Relaxed structures: Y2SSe2

Biaxial strain was applied to Y2SSe2 in the (0001) plane. Positive strain is tensile. Indices refer to the conventional cell of the ordered crystal (P-6m2). The atoms and the rest of the lattice relaxed, so that the only stress is the imposed one.

Y2SSe2 (P-6m2), relaxed in PBEsol (VASP):
{"group": "P-6m2", "cell": {"a": 4.325, "c": 8.937}, "sites": [["S", "1b", 0, 0, 0.5], ["Se", "2i", "2/3", "1/3", 0.1795], ["Y", "1c", "1/3", "2/3", 0], ["Y", "1f", "2/3", "1/3", 0.5]]}

Y2SSe2 (P-6m2), -1% biaxial strain in the (0001) plane, relaxed in PBEsol (VASP):
{"group": "P-6m2", "cell": {"a": 4.281, "c": 8.953}, "sites": [["S", "1b", 0, 0, 0.5], ["Se", "2i", "2/3", "1/3", 0.18], ["Y", "1c", "1/3", "2/3", 0], ["Y", "1f", "2/3", "1/3", 0.5]]}

Y2SSe2 (P-6m2), +1% biaxial strain in the (0001) plane, relaxed in PBEsol (VASP):
{"group": "P-6m2", "cell": {"a": 4.368, "c": 8.922}, "sites": [["S", "1b", 0, 0, 0.5], ["Se", "2i", "2/3", "1/3", 0.179], ["Y", "1c", "1/3", "2/3", 0], ["Y", "1f", "2/3", "1/3", 0.5]]}

Y2SSe2 (P-6m2), +2% biaxial strain in the (0001) plane, relaxed in PBEsol (VASP):
{"group": "P-6m2", "cell": {"a": 4.411, "c": 8.907}, "sites": [["S", "1b", 0, 0, 0.5], ["Se", "2i", "2/3", "1/3", 0.1785], ["Y", "1c", "1/3", "2/3", 0], ["Y", "1f", "2/3", "1/3", 0.5]]}

Y2SSe2 (P-6m2), +2% biaxial strain in the (0001) plane, other dimensions held, relaxed in PBEsol (VASP):
{"group": "P-6m2", "cell": {"a": 4.411, "c": 8.937}, "sites": [["S", "1b", 0, 0, 0.5], ["Se", "2i", "2/3", "1/3", 0.1785], ["Y", "1c", "1/3", "2/3", 0], ["Y", "1f", "2/3", "1/3", 0.5]]}
